Relaxed crystal structures

MnSnBr4 (P21212), relaxed in r2SCAN+U+rVV10:
{"group": "P2_12_12", "cell": {"a": 6.371, "b": 6.765, "c": 8.453}, "sites": [["Mn", "2a", 0, 0, 0.1157], ["Sn", "2a", 0, 0, 0.6349], ["Br", "4c", 0.2509, 0.3382, 0.1049], ["Br", "4c", 0.2639, 0.3559, 0.6513]]}

LiMnBr3 (P6322), relaxed in r2SCAN+U+rVV10:
{"group": "P6_322", "cell": {"a": 6.627, "c": 6.184}, "sites": [["Li", "2b", 0, 0, 0.25], ["Mn", "2c", "1/3", "2/3", 0.25], ["Br", "6g", 0.3301, 0, 0]]}

MnCrBr4 (P21212), relaxed in r2SCAN+U+rVV10:
{"group": "P2_12_12", "cell": {"a": 6.188, "b": 6.76, "c": 7.548}, "sites": [["Mn", "2a", 0, 0, 0.1308], ["Cr", "2a", 0, 0, 0.6246], ["Br", "4c", 0.2654, 0.3479, 0.1285], ["Br", "4c", 0.2633, 0.3524, 0.6173]]}

Mn2CrBr6 (Pnnm), relaxed in r2SCAN+U+rVV10:
{"group": "Pnnm", "cell": {"a": 6.178, "b": 6.708, "c": 11.429}, "sites": [["Cr", "2a", 0, 0, 0], ["Mn", "4e", 0, 0, 0.3357], ["Br", "4g", 0.2593, 0.3495, 0], ["Br", "8h", 0.2648, 0.3486, 0.3365]]}

Mn4NBr5 (I-4), relaxed in r2SCAN+U+rVV10:
{"group": "I-4", "cell": {"a": 9.166, "c": 6.382}, "sites": [["N", "2a", 0, 0, 0], ["Br", "2b", 0, 0, 0.5], ["Mn", "8g", 0.1672, 0.0745, 0.1633], ["Br", "8g", 0.3541, 0.1592, 0.4627]]}

MnBr2 (Pbcn), relaxed in r2SCAN+U+rVV10:
{"group": "Pbcn", "cell": {"a": 6.118, "b": 7.612, "c": 6.687}, "sites": [["Mn", "4c", 0, 0.1374, 0.25], ["Br", "8d", 0.2548, 0.3839, 0.422]]}
